Relaxed structures: F-43m InSb(110) on P4/nmm LaCuOS(102)

3 cells of InSb(110) on 2 of LaCuOS(102), with [1-1-2] along [010]; the film is strained by +2.6% and −0.8% in the plane and −0.4% along its normal. The learned potential PET-MAD placed the film on the substrate, for up to three pairs of terminations. DFT then relaxed up to 6 Å on each side of the interface, with the rest of the substrate held and the rest of the film rigid, and the same atoms of each slab alone.

The interface (28 Cu, 30 In, 28 La, 28 O, 28 S and 30 Sb atoms), relaxed in r2SCAN+rVV10:
172
Lattice="7.929 0 0 0 11.5979 0 0 0 56" pbc="T T F"
O 0 1.165 6.805
O 3.964 1.165 6.805
Cu 0.004 7.125 7.385
Cu 3.969 7.125 7.385
S 0.002 9.42 7.404
S 3.966 9.42 7.404
La 3.963 3.402 7.488
La 7.928 3.402 7.488
La 1.979 0.236 7.59
La 5.943 0.236 7.59
S 1.986 5.981 7.664
S 5.95 5.981 7.664
O 1.982 2.492 8.271
O 5.947 2.492 8.271
Cu 1.983 8.502 8.388
Cu 5.948 8.502 8.388
O 0 3.828 9.733
O 3.964 3.828 9.733
Cu 0.002 9.699 9.751
Cu 3.966 9.699 9.751
S 0.006 0.429 10.252
S 3.97 0.429 10.252
La 3.962 6.136 10.329
La 7.927 6.136 10.329
La 1.981 2.91 10.63
La 5.945 2.91 10.63
S 1.986 8.666 10.726
S 5.95 8.666 10.726
O 1.982 5.188 11.178
O 5.947 5.188 11.178
Cu 1.984 11.006 11.154
Cu 5.949 11.006 11.154
Cu 0 0.756 12.622
Cu 3.965 0.756 12.622
O 0 6.555 12.622
O 3.965 6.555 12.622
S 0 3.095 13.147
S 3.965 3.095 13.147
La 0 8.835 13.203
La 3.965 8.835 13.203
La 1.982 5.631 13.487
La 5.947 5.631 13.487
S 1.982 11.371 13.543
S 5.947 11.371 13.543
Cu 1.982 2.112 14.068
Cu 5.947 2.112 14.068
O 1.982 7.911 14.068
O 5.947 7.911 14.068
Cu 0 3.467 15.515
Cu 3.965 3.467 15.515
O 0 9.266 15.515
O 3.965 9.266 15.515
S 0 5.806 16.04
S 3.965 5.806 16.04
La 0 11.545 16.096
La 3.965 11.545 16.096
S 1.982 2.483 16.436
S 5.947 2.483 16.436
La 1.982 8.342 16.38
La 5.947 8.342 16.38
Cu 1.982 4.822 16.962
Cu 5.947 4.822 16.962
O 1.982 10.621 16.962
O 5.947 10.621 16.962
O 0 0.378 18.408
O 3.965 0.378 18.408
Cu 0 6.177 18.408
Cu 3.965 6.177 18.408
S 0 8.516 18.933
S 3.965 8.516 18.933
La 0 2.657 18.989
La 3.965 2.657 18.989
S 1.982 5.194 19.33
S 5.947 5.194 19.33
La 1.982 11.052 19.274
La 5.947 11.052 19.274
O 1.982 1.733 19.855
O 5.947 1.733 19.855
Cu 1.982 7.532 19.855
Cu 5.947 7.532 19.855
O 3.971 3.11 21.303
O 7.927 3.106 21.299
Cu 0.005 8.889 21.32
Cu 3.972 8.894 21.33
S 0.001 11.218 21.783
S 3.961 11.229 21.794
La 0.002 5.381 21.852
La 3.974 5.385 21.89
La 1.985 2.168 22.157
La 5.949 2.154 22.174
S 1.989 7.899 22.236
S 5.951 7.869 22.226
Cu 5.932 10.195 22.744
O 1.989 4.476 22.75
O 5.951 4.46 22.77
Cu 1.998 10.23 22.783
Cu 7.911 11.504 24.148
O 7.928 5.808 24.191
Cu 3.99 11.471 24.191
O 3.984 5.801 24.272
S 0.023 2.3 24.767
S 3.964 2.318 24.797
La 7.922 8.08 24.797
La 3.988 8.073 24.917
La 1.971 4.909 25.026
La 5.984 4.907 25.035
S 1.961 10.543 25.125
S 5.953 10.49 25.067
Cu 2.005 1.209 25.202
Cu 5.98 1.217 25.382
O 1.947 7.169 25.63
O 5.988 7.164 25.685
Sb 5.613 1.345 27.973
Sb 0.231 5.164 28.15
Sb 2.992 9.027 28.086
In 3.087 0.204 28.534
In 0.528 7.896 28.804
In 5.738 3.972 28.962
In 6.708 0.47 30.481
Sb 1.472 1.378 30.55
In 4.095 8.22 30.54
In 1.433 4.221 30.556
Sb 6.751 9.193 30.609
Sb 4.037 5.35 30.662
In 2.803 0.404 32.877
Sb 5.449 1.405 32.876
In 5.446 4.27 32.877
Sb 0.163 5.271 32.876
In 0.16 8.136 32.877
Sb 2.806 9.137 32.876
In 6.768 0.404 35.174
Sb 1.485 1.405 35.174
In 1.482 4.27 35.174
Sb 4.128 5.271 35.174
In 4.125 8.136 35.174
Sb 6.771 9.137 35.174
In 2.803 0.404 37.472
Sb 5.449 1.405 37.471
In 5.446 4.27 37.472
Sb 0.163 5.271 37.471
In 0.16 8.136 37.472
Sb 2.806 9.137 37.471
In 6.768 0.404 39.77
Sb 1.485 1.405 39.769
In 1.482 4.27 39.77
Sb 4.128 5.271 39.769
In 4.125 8.136 39.77
Sb 6.771 9.137 39.769
In 2.803 0.404 42.067
Sb 5.449 1.405 42.067
In 5.446 4.27 42.067
Sb 0.163 5.271 42.067
In 0.16 8.136 42.067
Sb 2.806 9.137 42.067
In 6.768 0.404 44.365
Sb 1.485 1.405 44.364
In 1.482 4.27 44.365
Sb 4.128 5.271 44.364
In 4.125 8.136 44.365
Sb 6.771 9.137 44.364
Sb 5.41 1.431 46.634
Sb 0.124 5.297 46.634
Sb 2.767 9.163 46.634
In 2.762 0.429 46.715
In 5.405 4.295 46.715
In 0.119 8.161 46.715
In 7.147 0.114 48.389
In 1.861 3.98 48.389
In 4.504 7.846 48.389
Sb 1.647 1.285 49.2
Sb 4.29 5.151 49.2
Sb 6.933 9.017 49.2

The strained slab of F-43m InSb(110) alone (30 In and 30 Sb atoms), relaxed in r2SCAN+rVV10:
60
Lattice="7.929 0 0 0 11.5979 0 0 0 34.56" pbc="T T F"
Sb 5.656 1.302 6.689
Sb 0.369 5.17 6.691
Sb 3.014 9.035 6.689
In 3.221 0.14 7.503
In 5.863 4.005 7.503
In 0.579 7.873 7.503
In 6.754 0.452 9.172
In 1.468 4.317 9.173
In 4.111 8.184 9.172
Sb 1.48 1.45 9.271
Sb 4.123 5.317 9.271
Sb 6.766 9.182 9.271
In 2.843 0.422 11.536
Sb 5.489 1.423 11.535
In 5.486 4.288 11.536
Sb 0.203 5.289 11.535
In 0.2 8.154 11.536
Sb 2.846 9.155 11.535
In 6.808 0.422 13.833
Sb 1.525 1.423 13.833
In 1.522 4.288 13.833
Sb 4.168 5.289 13.833
In 4.165 8.154 13.833
Sb 6.811 9.155 13.833
In 2.843 0.422 16.131
Sb 5.489 1.423 16.131
In 5.486 4.288 16.131
Sb 0.203 5.289 16.131
In 0.2 8.154 16.131
Sb 2.846 9.155 16.131
In 6.808 0.422 18.429
Sb 1.525 1.423 18.428
In 1.522 4.288 18.429
Sb 4.168 5.289 18.428
In 4.165 8.154 18.429
Sb 6.811 9.155 18.428
In 2.843 0.422 20.726
Sb 5.489 1.423 20.726
In 5.486 4.288 20.726
Sb 0.203 5.289 20.726
In 0.2 8.154 20.726
Sb 2.846 9.155 20.726
In 6.808 0.422 23.024
Sb 1.525 1.423 23.023
In 1.522 4.288 23.024
Sb 4.168 5.289 23.023
In 4.165 8.154 23.024
Sb 6.811 9.155 23.023
Sb 5.45 1.448 25.293
Sb 0.164 5.314 25.293
Sb 2.807 9.18 25.293
In 2.802 0.447 25.374
In 5.445 4.313 25.374
In 0.159 8.179 25.374
In 7.186 0.131 27.048
In 1.9 3.997 27.048
In 4.543 7.863 27.048
Sb 1.687 1.303 27.859
Sb 4.33 5.169 27.859
Sb 6.973 9.035 27.859
